Relaxed structures from a DFT study of these cases:
- an O vacancy near the interface of amorphous SiO2 on amorphous InGaZnO4
- an O vacancy with added H and F near the interface of amorphous SiO2 on amorphous InGaZnO4

They can include metastable forms and reference structures, such as a clean host or a free molecule. Learned potentials proposed many of the starting structures, and made any amorphous part.

A periodic cell (FGa20HIn20O149Si35Zn20, charge +2), relaxed in r2SCAN:
246
Lattice="11 0 0 0 11 0 0 0 26.3236" pbc="T T T"
O 6.875 4.556 0.002
Si 9.327 10.104 0.107
O 4.726 10.295 0.123
O 7.632 9.992 0.189
O 9.787 0.565 0.476
O 6.736 1.916 0.466
Zn 0.47 5.808 0.534
O 1.559 7.494 0.521
Zn 8.857 2.159 0.6
O 4.645 3.771 0.61
Ga 6.28 0.173 0.723
O 2.147 2.524 0.733
O 2.065 10.422 0.828
In 5.411 5.822 0.923
O 9.572 6.045 0.993
O 6.654 7.489 1.16
O 10.016 9.057 1.174
In 8.646 7.587 1.892
Ga 0.915 8.778 1.864
Zn 3.024 3.904 1.953
O 9.096 3.293 2.148
In 1.888 1.036 2.184
O 1.105 4.788 2.178
O 6.04 10.841 2.496
Zn 4.593 9.442 2.634
O 4.311 5.47 2.693
Ga 10.726 3.68 2.841
O 2.698 8.505 2.829
O 10.97 7.55 3.107
O 6.008 2.925 3.182
O 0.708 10.293 3.171
O 3.494 10.981 3.342
O 0.51 2.105 3.366
O 3.171 2.583 3.437
Zn 7.864 2.585 3.396
Zn 3.67 7.05 3.726
O 8.163 8.591 3.656
Ga 5.572 4.593 3.789
Zn 0.849 5.982 3.825
Zn 7.447 10.358 3.788
O 7.032 5.717 3.904
In 5.03 1.276 3.989
Ga 2.244 9.872 4.139
O 8.555 0.931 4.153
O 5.115 8.312 4.234
O 10.39 4.63 4.47
In 10.629 0.665 4.61
Zn 6.841 7.5 4.81
In 9.966 8.252 4.794
O 2.41 6.215 4.963
Ga 2.506 2.236 5.129
In 8.437 5.027 5.346
O 6.24 10.986 5.253
O 1.697 0.595 5.432
O 4.793 4.665 5.466
O 7.326 3.262 5.577
O 2.569 9.082 5.729
O 10.149 10.006 5.787
O 4.194 1.908 5.908
O 8.613 7.025 5.889
Zn 5.081 9.453 5.884
O 10.125 1.945 6.247
Ga 3.147 4.989 6.247
O 0.203 7.16 6.182
In 7.941 1.281 6.25
O 1.861 3.604 6.251
Zn 10.872 3.741 6.25
Ga 1.944 7.555 6.511
Ga 5.685 3.579 6.724
O 6.202 8.047 6.857
O 9.48 4.847 7.301
In 2.016 10.558 7.278
O 3.137 6.436 7.433
O 6.164 1.892 7.502
Ga 9.967 6.726 7.51
O 4.245 10.214 7.5
Ga 4.529 1.045 7.633
O 6.558 4.984 7.703
Zn 9.893 10.003 7.697
O 7.899 10.7 7.781
O 4.03 3.978 7.907
Zn 5.309 6.594 7.885
Ga 7.448 8.848 7.948
Zn 10.463 1.775 8.249
O 2.787 1.324 8.343
O 9.183 8.247 8.303
O 1.673 8.67 8.262
O 0.308 0.047 8.446
O 8.581 2.265 8.359
Ga 2.469 3.13 8.497
Ga 7.975 4.045 8.554
O 0.638 3.329 8.783
O 0.322 6.271 8.855
Ga 7.052 1.224 9.127
In 2.265 7 9.442
O 4.43 7.603 9.381
O 5.144 0.7 9.586
Ga 10.761 4.721 9.647
In 4.788 9.633 9.606
O 6.803 8.896 9.686
O 6.718 3.14 9.821
O 8.92 4.904 9.92
Zn 0.953 9.636 9.942
Zn 5.033 4.081 9.954
O 3.259 3.178 10.31
O 7.741 0.53 10.711
O 2.908 10.141 10.651
In 3.207 1.176 10.815
O 6.144 5.699 10.819
O 3.305 5.791 10.824
In 8.373 9.489 10.916
O 10.345 10.176 10.864
Ga 4.795 6.867 11.099
Ga 7.915 5.657 11.338
O 1.468 8.041 11.268
O 9.777 2.403 11.37
O 0.449 4.941 11.365
In 7.723 2.47 11.564
Zn 2.301 4.298 11.576
Ga 10.591 0.805 11.736
O 8.898 7.181 11.728
O 1.312 1.47 11.854
O 4.757 8.475 12.033
In 0.036 6.901 12.25
O 5.853 2.447 12.465
Zn 10.27 3.846 12.608
O 8.008 4.33 12.638
In 2.757 9.203 12.643
O 3.646 1.02 12.938
O 7.636 9.383 12.871
O 9.915 0.045 13.378
F 4.367 5.797 13.351
Si 5.121 1.412 13.521
O 2.505 4.011 13.497
Ga 5.781 9.107 13.522
O 5.954 0.011 13.589
Zn 8.547 7.838 13.647
O 10.315 5.525 13.712
O 10.47 8.375 13.696
Zn 7.919 0.117 13.794
O 2.005 6.677 13.799
O 1.366 10.262 13.792
In 1.849 1.803 13.908
O 10.857 2.654 14.092
Si 3.032 5.381 14.146
Si 10.825 9.896 14.135
O 8.209 2.011 14.227
In 6.684 3.581 14.303
O 6.618 7.687 14.435
O 4.057 9.176 14.471
H 1.516 6.904 14.607
O 5.162 2.27 14.866
Si 9.569 2.477 15.045
Si 9.796 5.425 15.228
O 6.305 5.191 15.383
O 8.627 6.566 15.422
O 9.104 3.979 15.535
Si 6.957 6.61 15.609
O 3.324 5.5 15.692
O 10.352 9.993 15.693
O 2.164 1.891 15.878
Si 4.072 9.598 16.069
O 0.069 5.635 16.186
O 9.858 1.506 16.286
O 5.419 10.475 16.269
O 2.756 10.405 16.511
O 7.925 10.776 16.454
Si 9.533 10.966 16.693
O 4.235 8.312 17.019
Si 2.474 0.911 17.1
O 6.603 7.168 17.07
Si 6.521 0.117 17.248
O 4.403 3.653 17.174
Si 3.534 4.984 17.222
O 6.306 1.714 17.426
Si 0.538 5.443 17.728
O 2.025 4.801 17.793
Si 5.229 7.392 17.909
O 3.777 1.301 18.004
Si 4.95 2.408 18.024
O 1.239 0.895 18.139
O 4.376 6.037 18.111
O 9.935 10.687 18.216
O 0.557 6.953 18.308
O 10.484 4.511 18.517
O 6.491 10.459 18.721
Si 10.943 0.666 19.052
O 10.081 2.014 19.299
O 5.733 8.031 19.311
O 5.328 2.944 19.508
O 2.589 8.086 19.597
Si 1.146 7.363 19.748
Si 10.301 3.525 19.797
Si 5.868 9.553 19.904
O 4.34 9.921 20.312
O 3.117 3.985 20.447
O 0.362 0.013 20.453
O 0.158 8.385 20.513
O 1.338 6.01 20.595
O 0.638 3.505 20.689
Si 4.688 3.78 20.725
O 9.063 4.042 20.72
O 5.297 5.278 20.895
Si 3.336 8.784 20.866
Si 1.768 4.551 21.111
Si 0.63 9.704 21.348
O 6.714 9.73 21.259
O 4.068 7.603 21.715
O 2.195 9.522 21.741
O 4.899 2.969 22.103
Si 5.036 6.358 22.075
Si 8.79 3.93 22.311
O 6.494 6.935 22.423
O 7.493 3.022 22.587
O 1.925 4.684 22.707
O 10.823 9.83 22.719
Si 6.739 10.336 22.783
O 6.052 0.797 22.883
O 8.913 8.024 22.867
Si 6.072 2.391 23.046
O 10.14 3.383 23.011
O 8.545 5.387 23.046
O 8.317 10.586 23.098
Si 7.863 6.865 23.234
O 4.383 5.545 23.347
Si 9.434 9.472 23.414
O 6.068 9.343 23.849
Si 2.93 5.045 23.905
O 5.747 2.828 24.577
Si 10.566 3.422 24.576
O 2.367 6.334 24.735
O 0.737 2.338 24.825
O 2.978 3.69 24.811
O 7.582 6.915 24.845
O 9.703 9.447 25.001
O 2.83 9.087 25.085
O 2.986 0.915 25.158
O 10.905 4.916 25.164
O 9.13 3.165 25.331
Si 2.242 2.367 25.435
In 8.712 5.26 25.642
In 6.203 8.447 25.642
Si 2.758 7.572 25.707
Si 3.135 10.466 25.916
Si 5.945 3.215 26.129
O 4.312 7.29 26.193

A periodic cell (FGa20HIn20O149Si35Zn20, charge +2), relaxed in r2SCAN:
246
Lattice="11 0 0 0 11 0 0 0 26.3236" pbc="T T T"
Si 9.324 10.112 0.118
O 4.715 10.289 0.142
O 7.63 9.995 0.192
O 6.721 1.917 0.421
O 9.777 0.571 0.505
Zn 0.475 5.796 0.547
O 1.558 7.486 0.522
Zn 8.84 2.164 0.598
O 4.644 3.779 0.597
Ga 6.272 0.179 0.718
O 2.154 2.517 0.735
O 2.051 10.418 0.825
In 5.415 5.819 0.936
O 9.576 6.029 1.003
O 6.661 7.483 1.163
O 10.013 9.055 1.173
In 8.655 7.579 1.891
Ga 0.911 8.768 1.863
Zn 3.019 3.896 1.959
In 1.878 1.029 2.185
O 9.078 3.285 2.155
O 1.096 4.772 2.186
O 6.036 10.845 2.49
Zn 4.586 9.436 2.614
O 4.299 5.454 2.694
Ga 10.711 3.667 2.844
O 2.69 8.494 2.82
O 10.96 7.536 3.099
O 5.995 2.906 3.173
O 0.701 10.28 3.172
O 3.487 10.97 3.335
O 0.498 2.091 3.368
O 3.162 2.57 3.443
Zn 7.853 2.569 3.408
Zn 3.658 7.041 3.723
O 8.156 8.576 3.654
Ga 5.55 4.568 3.793
Zn 0.832 5.968 3.835
Zn 7.436 10.34 3.778
O 7.005 5.696 3.914
In 5.021 1.26 3.991
O 8.549 0.909 4.149
Ga 2.241 9.858 4.134
O 5.109 8.302 4.212
O 10.37 4.614 4.473
In 10.622 0.645 4.607
Zn 6.83 7.486 4.801
In 9.959 8.237 4.789
O 2.405 6.193 4.955
Ga 2.497 2.214 5.135
O 6.23 10.962 5.248
In 8.412 5.006 5.35
O 1.689 0.571 5.437
O 4.768 4.617 5.47
O 7.313 3.227 5.568
O 2.586 9.059 5.714
O 10.144 9.987 5.788
O 4.184 1.881 5.917
O 8.612 7.007 5.884
Zn 5.06 9.429 5.874
In 7.931 1.247 6.242
O 10.109 1.919 6.25
O 1.841 3.582 6.248
Zn 10.855 3.719 6.247
Ga 3.123 4.96 6.242
O 0.205 7.142 6.159
Ga 1.946 7.539 6.51
Ga 5.666 3.54 6.726
O 6.197 8.023 6.837
O 9.457 4.821 7.29
In 2.015 10.524 7.277
O 3.157 6.41 7.414
O 6.161 1.853 7.496
Ga 9.972 6.696 7.489
O 4.242 10.18 7.504
Ga 4.524 1.009 7.637
O 6.551 4.962 7.67
Zn 9.899 9.967 7.697
O 7.903 10.673 7.777
O 4.012 3.932 7.938
Zn 5.303 6.57 7.868
Ga 7.445 8.819 7.927
Zn 10.454 1.739 8.238
O 1.68 8.628 8.23
O 9.181 8.213 8.3
O 2.785 1.281 8.359
O 8.576 2.243 8.383
O 0.308 0.011 8.457
Ga 2.454 3.087 8.546
Ga 7.962 4.028 8.54
O 0.622 3.28 8.805
O 0.351 6.203 8.786
Ga 7.046 1.186 9.119
In 2.279 6.941 9.421
O 4.435 7.564 9.381
O 5.153 0.655 9.589
In 4.775 9.588 9.623
Ga 10.779 4.708 9.655
O 6.804 8.876 9.667
O 6.669 3.134 9.788
Zn 4.967 4.087 9.935
O 8.931 4.84 9.925
Zn 0.971 9.589 9.953
O 3.208 3.106 10.36
O 7.773 0.53 10.708
O 3.387 5.676 10.747
O 2.918 10.061 10.699
In 3.209 1.095 10.799
O 6.201 5.697 10.789
In 8.394 9.446 10.869
O 10.349 10.154 10.874
Ga 4.828 6.816 11.099
O 1.418 7.987 11.143
Ga 7.956 5.689 11.309
O 0.451 4.926 11.376
O 9.788 2.382 11.488
In 7.729 2.509 11.489
Ga 10.586 0.764 11.726
Zn 2.33 4.271 11.666
O 8.962 7.174 11.716
O 1.317 1.37 11.913
O 4.802 8.426 12.031
In 0.188 6.858 12.394
O 5.905 2.472 12.466
Zn 10.19 3.915 12.584
O 8.03 4.346 12.618
In 2.751 8.869 12.706
O 7.671 9.413 12.826
O 3.738 1.002 12.901
F 4.442 5.767 13.334
O 10 0.097 13.448
Si 5.186 1.423 13.514
O 2.145 6.923 13.518
Ga 5.82 9.132 13.493
O 6.032 0.038 13.606
O 2.353 4.232 13.582
Zn 8.55 7.834 13.581
Zn 7.987 0.162 13.705
O 10.438 8.39 13.697
O 10.299 5.497 13.77
O 1.401 10.161 13.825
In 1.93 1.317 13.906
Si 2.979 5.635 14.076
In 6.634 3.661 14.24
Si 10.832 9.869 14.184
O 8.246 2.064 14.256
O 10.898 2.762 14.258
O 6.664 7.695 14.384
O 4.128 9.211 14.474
H 0.556 3.349 14.685
O 5.182 2.29 14.851
Si 9.488 2.531 15.184
Si 9.79 5.483 15.295
O 6.374 5.225 15.418
O 8.653 6.635 15.478
O 9.098 4.034 15.646
O 3.32 5.738 15.639
Si 6.981 6.668 15.609
O 10.366 10.008 15.738
O 2.042 1.916 15.804
Si 4.104 9.659 16.06
O 0.082 5.636 16.216
O 5.439 10.543 16.281
O 9.857 1.521 16.354
O 2.783 10.509 16.422
O 7.938 10.799 16.542
Si 9.54 10.963 16.752
O 4.421 3.768 17.035
O 6.587 7.287 17.032
Si 2.462 0.986 17.059
Si 3.558 5.114 17.118
O 4.212 8.424 17.078
Si 6.519 0.191 17.278
O 6.315 1.796 17.391
O 2.078 4.858 17.749
Si 0.583 5.476 17.743
O 3.765 1.442 17.908
Si 4.954 2.538 17.922
Si 5.231 7.477 17.907
O 1.256 0.939 18.124
O 4.407 6.105 18.079
O 0.564 6.979 18.336
O 9.983 10.687 18.262
O 10.554 4.513 18.534
O 6.439 10.572 18.766
Si 10.985 0.69 19.074
O 10.107 2.026 19.318
O 5.754 8.098 19.31
O 5.31 3.075 19.409
O 2.592 8.086 19.649
Si 10.341 3.538 19.814
Si 1.136 7.386 19.783
Si 5.853 9.612 19.927
O 4.321 9.945 20.35
O 3.13 4.074 20.446
O 0.451 0.05 20.463
O 0.156 8.429 20.531
O 1.285 6.03 20.635
O 0.673 3.499 20.712
Si 4.703 3.849 20.68
O 9.098 4.069 20.722
O 5.331 5.332 20.893
Si 3.338 8.793 20.912
Si 1.772 4.58 21.131
O 6.708 9.764 21.278
Si 0.647 9.736 21.372
O 4.086 7.623 21.757
O 2.197 9.516 21.798
O 4.936 2.987 22.025
Si 5.057 6.378 22.098
Si 8.811 3.952 22.311
O 6.508 6.961 22.461
O 7.511 3.046 22.575
O 1.933 4.694 22.725
O 10.81 9.896 22.719
Si 6.728 10.364 22.804
O 6.047 0.828 22.888
O 8.929 8.055 22.871
Si 6.079 2.426 23.015
O 10.153 3.394 23.014
O 8.569 5.41 23.045
O 8.305 10.612 23.125
Si 7.891 6.888 23.247
O 4.401 5.537 23.351
Si 9.434 9.507 23.424
Si 2.948 5.04 23.916
O 6.054 9.377 23.872
O 5.736 2.879 24.538
Si 10.574 3.422 24.581
O 2.388 6.326 24.748
O 0.74 2.333 24.829
O 2.986 3.678 24.81
O 7.619 6.937 24.858
O 9.714 9.475 25.008
O 2.83 9.08 25.089
O 2.988 0.908 25.159
O 10.914 4.914 25.172
O 9.134 3.165 25.33
Si 2.247 2.36 25.438
In 8.719 5.259 25.647
In 6.21 8.447 25.649
Si 2.764 7.568 25.718
Si 3.13 10.46 25.921
Si 5.937 3.228 26.1
O 4.318 7.295 26.209
O 6.875 4.563 26.313

A periodic cell (FGa20HIn20O149Si35Zn20, charge +2), relaxed in r2SCAN:
246
Lattice="11 0 0 0 11 0 0 0 26.3236" pbc="T T T"
O 6.876 4.572 0.028
Si 9.305 10.114 0.124
O 7.61 10.008 0.192
O 4.659 10.285 0.218
O 6.685 1.93 0.369
O 9.755 0.581 0.481
Zn 0.483 5.803 0.546
O 1.558 7.484 0.514
Zn 8.808 2.17 0.602
O 4.618 3.815 0.573
Ga 6.251 0.197 0.692
O 2.12 2.522 0.714
O 1.978 10.413 0.791
In 5.429 5.836 0.962
O 9.591 6.026 1.038
O 6.71 7.475 1.181
O 9.999 9.071 1.187
Ga 0.897 8.803 1.844
Zn 3.01 3.922 1.92
In 8.696 7.579 1.959
In 1.827 1.048 2.159
O 9.067 3.274 2.163
O 1.092 4.794 2.194
Zn 4.55 9.497 2.506
O 6.048 10.912 2.471
O 4.3 5.49 2.699
O 2.641 8.529 2.793
Ga 10.689 3.706 2.851
O 10.926 7.561 3.113
O 0.682 10.339 3.134
O 6.015 2.98 3.165
O 3.467 0.005 3.255
O 0.503 2.149 3.392
O 3.171 2.607 3.38
Zn 7.859 2.598 3.461
Zn 3.637 7.095 3.688
O 8.178 8.634 3.7
Ga 5.56 4.63 3.806
Zn 0.829 5.996 3.837
Zn 7.395 10.383 3.791
In 4.992 1.321 3.909
O 7.026 5.76 3.915
O 5.095 8.368 4.102
Ga 2.223 9.911 4.101
O 8.558 0.916 4.199
O 10.328 4.668 4.472
In 10.634 0.676 4.62
Zn 6.786 7.545 4.758
In 9.974 8.254 4.841
O 2.405 6.256 4.946
Ga 2.486 2.307 5.071
O 6.153 0.04 5.206
O 1.75 0.635 5.356
In 8.402 5.099 5.389
O 4.79 4.757 5.489
O 7.312 3.299 5.57
O 2.595 9.088 5.667
O 4.212 2.042 5.84
Zn 5.008 9.476 5.77
O 10.56 9.939 5.806
O 8.577 7.109 5.967
O 1.808 3.666 6.15
Zn 10.838 3.754 6.24
Ga 3.108 5.005 6.245
O 0.2 7.084 6.2
In 7.908 1.308 6.27
O 10.122 1.947 6.264
Ga 1.936 7.584 6.479
Ga 5.651 3.597 6.697
O 6.108 8.02 6.751
In 1.924 10.573 7.189
O 9.432 4.867 7.322
O 3.138 6.461 7.42
O 4.208 10.255 7.387
O 8.025 10.527 7.437
Ga 4.458 1.087 7.508
O 6.12 1.907 7.494
Ga 10.008 6.711 7.583
Zn 9.913 9.976 7.632
O 6.517 4.976 7.739
Ga 7.475 8.759 7.749
Zn 5.25 6.603 7.834
O 3.961 3.991 7.923
O 2.735 1.333 8.194
O 1.668 8.666 8.191
Zn 10.405 1.776 8.262
O 8.5 2.272 8.334
O 0.275 0.053 8.447
O 9.19 8.221 8.373
Ga 2.451 3.084 8.603
Ga 7.988 4.082 8.57
O 0.613 3.3 8.814
O 0.349 6.203 8.884
Ga 6.872 1.428 9.202
In 2.268 6.984 9.42
O 4.401 7.634 9.386
In 4.743 9.667 9.396
O 5.075 0.728 9.513
O 6.761 8.953 9.477
Ga 10.819 4.687 9.759
O 6.677 3.228 9.891
Zn 4.978 4.207 9.872
Zn 0.934 9.658 9.854
O 8.967 4.785 10.01
O 3.273 3.123 10.346
O 7.788 0.582 10.56
In 8.373 9.535 10.629
O 2.923 10.144 10.557
O 3.435 5.757 10.803
O 6.218 5.832 10.783
O 10.33 10.144 10.841
In 3.392 1.154 10.953
Ga 4.842 6.946 11.095
O 1.376 8.026 11.11
O 0.637 4.893 11.43
Ga 7.937 5.589 11.397
O 9.764 2.374 11.494
Ga 10.583 0.746 11.717
In 7.682 2.438 11.651
O 1.342 1.261 11.845
Zn 2.549 4.348 11.757
O 9.029 7.013 11.758
O 5.716 1.828 12.132
O 4.702 8.505 12.144
In 0.216 6.837 12.405
In 2.602 9.193 12.481
Zn 10.59 3.714 12.645
O 7.657 9.374 12.601
O 7.703 4.272 12.701
O 3.667 0.545 13.063
O 2.641 3.423 13.397
Ga 5.965 9.031 13.382
O 9.925 10.981 13.399
Si 5.142 1.157 13.482
Zn 8.595 7.832 13.474
F 4.51 6.287 13.607
O 2.171 7.294 13.625
Zn 7.972 0.034 13.714
O 10.351 5.386 13.713
O 10.448 8.336 13.712
In 1.812 1.479 13.914
O 1.355 10.198 13.882
O 6.007 10.81 13.9
H 3.351 3.611 14.025
O 8.174 1.94 14.198
O 10.877 2.517 14.157
Si 10.802 9.831 14.196
O 6.819 7.743 14.43
In 6.743 3.601 14.494
O 5.18 2.288 14.625
Si 3.424 6.994 14.575
Si 9.542 2.384 15.036
O 4.017 8.506 14.994
Si 9.836 5.332 15.237
O 9.055 3.9 15.492
O 6.326 5.278 15.478
O 8.717 6.497 15.486
Si 7.082 6.66 15.649
O 10.272 9.941 15.732
O 3.358 6.002 15.824
O 2.148 1.686 15.867
O 0.1 5.475 16.2
O 9.76 1.446 16.316
Si 4.043 9.398 16.424
O 5.311 10.38 16.364
O 7.842 10.719 16.527
O 2.711 10.241 16.686
Si 9.448 10.907 16.74
O 4.324 3.696 16.953
Si 2.421 0.803 17.15
O 6.678 7.314 17.064
Si 3.627 5.137 17.195
Si 6.434 0.087 17.287
O 6.189 1.701 17.323
O 4.286 8.336 17.582
Si 0.587 5.398 17.733
O 2.142 4.934 17.811
Si 4.852 2.474 17.895
O 3.706 1.344 17.997
Si 5.438 7.336 18.116
O 1.185 0.832 18.178
O 4.656 5.922 18.184
O 0.446 6.897 18.335
O 9.876 10.628 18.256
O 10.621 4.371 18.516
O 6.416 10.482 18.783
Si 10.891 0.598 19.091
O 5.25 3.078 19.344
O 10.041 1.947 19.353
O 6.029 7.949 19.494
O 2.502 7.926 19.659
Si 10.364 3.449 19.822
Si 1.021 7.283 19.791
Si 5.9 9.518 19.982
O 4.323 9.744 20.278
O 3.132 4.122 20.472
O 0.336 10.957 20.486
O 1.126 5.918 20.637
O 0.084 8.348 20.556
O 0.701 3.368 20.722
Si 4.7 3.822 20.663
O 9.136 4.053 20.703
O 5.398 5.268 20.919
Si 3.289 8.662 20.875
Si 1.732 4.519 21.148
O 6.686 9.823 21.34
Si 0.607 9.653 21.382
O 4.026 7.504 21.74
O 2.177 9.452 21.74
O 4.934 2.91 21.973
Si 5.053 6.314 22.108
Si 8.809 3.955 22.285
O 7.504 3.05 22.532
O 6.461 6.969 22.505
O 1.898 4.679 22.738
O 10.834 9.816 22.767
O 8.887 8.059 22.866
Si 6.743 10.389 22.871
O 6.064 0.845 23.003
Si 6.079 2.446 23.013
O 10.139 3.401 23.014
O 8.553 5.416 22.989
Si 7.873 6.874 23.242
O 8.33 10.622 23.152
O 4.395 5.461 23.345
Si 9.43 9.485 23.446
Si 2.935 5.006 23.918
O 6.069 9.391 23.927
O 5.732 2.982 24.506
Si 10.552 3.421 24.582
O 0.708 2.316 24.816
O 2.969 3.637 24.792
O 2.414 6.299 24.762
O 7.63 6.906 24.86
O 9.689 9.433 25.031
O 2.836 9.063 25.082
O 2.967 0.888 25.153
O 10.905 4.908 25.181
O 9.112 3.173 25.332
Si 2.215 2.336 25.423
In 8.722 5.261 25.691
Si 2.776 7.555 25.723
In 6.253 8.42 25.673
Si 3.093 10.444 25.923
Si 5.916 3.264 26.084
O 4.333 7.303 26.225

A periodic cell (FGa20HIn20O149Si35Zn20), relaxed in r2SCAN:
246
Lattice="11 0 0 0 11 0 0 0 26.3236" pbc="T T T"
Si 9.315 10.109 0.104
O 4.738 10.331 0.055
O 7.623 10.018 0.16
O 9.779 0.58 0.419
O 6.721 1.934 0.399
Zn 0.481 5.807 0.549
O 1.541 7.514 0.505
Zn 8.839 2.165 0.608
O 4.627 3.789 0.582
Ga 6.268 0.199 0.709
O 2.146 2.538 0.714
O 2.086 10.464 0.803
In 5.402 5.84 0.962
O 9.589 6.042 1.008
O 6.685 7.482 1.145
O 9.991 9.068 1.177
In 8.668 7.569 1.946
Ga 0.886 8.759 1.895
Zn 2.997 3.915 1.971
O 9.045 3.304 2.139
In 1.888 1.045 2.184
O 1.081 4.782 2.172
O 6.031 10.837 2.469
Zn 4.587 9.432 2.643
O 4.272 5.454 2.692
Ga 10.686 3.674 2.832
O 2.655 8.499 2.816
O 5.974 2.916 3.139
O 10.913 7.538 3.106
O 0.696 10.289 3.15
O 0.456 2.082 3.312
O 3.492 10.969 3.33
O 3.135 2.567 3.432
Zn 7.84 2.591 3.436
Zn 3.631 7.048 3.723
O 8.139 8.574 3.686
Ga 5.544 4.573 3.79
Zn 0.795 5.969 3.849
Zn 7.426 10.342 3.778
O 7 5.704 3.901
In 5.025 1.267 3.991
O 8.543 0.906 4.13
Ga 2.228 9.876 4.137
O 5.089 8.291 4.202
O 10.356 4.615 4.46
In 10.612 0.648 4.596
Zn 6.808 7.477 4.824
In 9.938 8.238 4.835
O 2.38 6.197 4.941
Ga 2.502 2.219 5.141
O 6.218 10.955 5.238
O 1.688 0.574 5.409
In 8.394 5.004 5.368
O 7.302 3.208 5.529
O 4.759 4.621 5.466
O 2.571 9.058 5.709
O 10.168 9.997 5.81
O 4.188 1.893 5.915
O 8.594 7.001 5.922
Zn 5.044 9.427 5.869
In 7.932 1.235 6.244
O 10.114 1.92 6.238
O 1.842 3.584 6.247
Zn 10.854 3.721 6.239
Ga 3.106 4.971 6.218
O 0.191 7.12 6.179
Ga 1.928 7.547 6.522
Ga 5.655 3.526 6.721
O 6.167 8.006 6.819
O 9.466 4.799 7.299
In 1.995 10.535 7.271
O 3.133 6.395 7.411
O 6.164 1.843 7.492
Ga 9.956 6.684 7.52
O 4.225 10.187 7.493
O 6.575 4.937 7.648
Ga 4.519 1.015 7.651
Zn 9.873 9.97 7.723
Zn 5.291 6.535 7.848
O 7.874 10.653 7.792
Ga 7.423 8.788 7.92
O 4.042 3.928 7.967
Zn 10.464 1.74 8.235
O 1.685 8.625 8.233
O 9.163 8.207 8.328
O 2.78 1.289 8.363
O 8.575 2.207 8.367
O 0.302 0.008 8.47
Ga 7.971 3.995 8.534
Ga 2.467 3.095 8.555
O 0.632 3.272 8.809
O 0.317 6.211 8.839
Ga 7.053 1.144 9.117
In 2.266 6.929 9.427
O 4.422 7.536 9.369
O 5.146 0.655 9.589
In 4.753 9.581 9.581
Ga 10.766 4.676 9.654
O 6.762 8.825 9.659
O 6.691 3.101 9.792
Zn 5.002 4.049 9.925
O 8.922 4.824 9.926
Zn 0.965 9.582 9.937
O 3.232 3.115 10.39
O 7.747 0.483 10.736
O 2.936 10.046 10.725
In 3.209 1.091 10.841
O 6.176 5.638 10.826
In 8.364 9.387 10.843
O 10.317 10.088 10.847
O 3.342 5.74 10.853
Ga 4.842 6.824 11.073
O 1.397 7.986 11.156
Ga 7.942 5.627 11.322
O 9.766 2.345 11.374
O 0.452 4.879 11.387
In 7.706 2.468 11.504
Zn 2.302 4.296 11.597
Ga 10.545 0.723 11.652
O 8.929 7.127 11.736
O 1.284 1.299 11.856
O 4.788 8.376 12.086
In 0.116 6.858 12.322
O 5.884 2.483 12.505
Zn 10.22 3.801 12.583
O 8.072 4.299 12.642
In 2.733 8.909 12.677
O 7.62 9.372 12.819
O 3.647 1.121 12.982
O 9.969 0.028 13.392
F 4.418 5.715 13.418
Ga 5.799 9.115 13.512
O 5.96 0.033 13.564
Zn 7.939 0.15 13.598
Si 5.138 1.446 13.552
O 2.139 7.008 13.592
Zn 8.515 7.815 13.587
O 2.329 4.354 13.684
O 10.412 5.45 13.747
O 10.407 8.337 13.692
In 1.729 1.306 13.916
O 1.366 10.134 13.864
O 10.955 2.667 14.109
H 1.469 4.142 14.096
O 8.276 1.985 14.233
Si 3.012 5.815 14.181
Si 10.79 9.822 14.158
In 6.748 3.585 14.302
O 6.676 7.713 14.488
O 4.125 9.196 14.519
O 5.244 2.272 14.914
Si 9.637 2.454 15.035
Si 9.845 5.398 15.244
O 6.369 5.194 15.406
O 8.687 6.535 15.441
O 9.158 3.946 15.548
Si 7.026 6.61 15.632
O 3.32 5.816 15.74
O 10.31 9.94 15.713
O 2.154 1.841 15.808
Si 4.143 9.64 16.094
O 0.111 5.596 16.207
O 9.946 1.477 16.273
O 5.446 10.578 16.294
O 2.81 10.419 16.558
O 7.949 10.827 16.576
Si 9.558 10.96 16.714
Si 2.509 0.943 17.082
O 4.4 3.778 17.068
O 6.693 7.162 17.108
O 4.352 8.389 17.083
Si 3.571 5.137 17.199
Si 6.532 0.219 17.285
O 6.34 1.825 17.422
Si 0.574 5.474 17.74
O 2.085 4.894 17.813
O 3.804 1.423 17.943
Si 4.963 2.542 17.933
Si 5.331 7.439 17.942
O 1.303 0.951 18.158
O 4.449 6.102 18.156
O 10.024 10.683 18.225
O 0.526 6.985 18.321
O 10.547 4.515 18.534
O 6.443 10.587 18.771
Si 0.004 0.687 19.052
O 10.118 2.02 19.298
O 5.833 8.092 19.339
O 5.314 3.087 19.422
O 2.571 8.091 19.616
Si 10.341 3.528 19.802
Si 1.114 7.393 19.759
Si 5.875 9.618 19.927
O 4.329 9.923 20.322
O 0.429 0.051 20.462
O 3.132 4.094 20.455
O 0.143 8.433 20.521
O 1.272 6.038 20.611
O 0.673 3.505 20.705
Si 4.704 3.851 20.693
O 9.089 4.043 20.7
O 5.35 5.324 20.906
Si 3.331 8.785 20.879
Si 1.764 4.596 21.125
O 6.716 9.801 21.28
Si 0.64 9.737 21.364
O 4.066 7.607 21.718
O 2.196 9.518 21.767
O 4.92 2.974 22.029
Si 5.054 6.384 22.094
Si 8.798 3.958 22.291
O 6.494 6.988 22.451
O 7.496 3.054 22.558
O 1.918 4.733 22.714
O 10.819 9.884 22.72
O 8.918 8.066 22.838
Si 6.743 10.376 22.814
O 6.054 0.835 22.912
Si 6.072 2.434 23.025
O 10.136 3.408 23.004
O 8.555 5.43 22.972
O 8.324 10.627 23.12
Si 7.885 6.896 23.228
O 4.391 5.549 23.34
Si 9.436 9.502 23.421
Si 2.932 5.072 23.913
O 6.08 9.363 23.856
O 5.728 2.908 24.533
Si 10.56 3.448 24.575
O 2.383 6.368 24.727
O 0.733 2.363 24.804
O 2.971 3.707 24.792
O 7.627 6.934 24.835
O 9.706 9.437 25.001
O 2.981 0.941 25.111
O 2.827 9.108 25.069
O 10.905 4.942 25.15
O 9.127 3.186 25.33
Si 2.237 2.384 25.425
In 8.708 5.275 25.682
Si 2.757 7.603 25.716
In 6.212 8.462 25.659
Si 3.141 10.498 25.891
Si 5.926 3.248 26.104
O 4.309 7.318 26.206
O 6.857 4.586 26.305
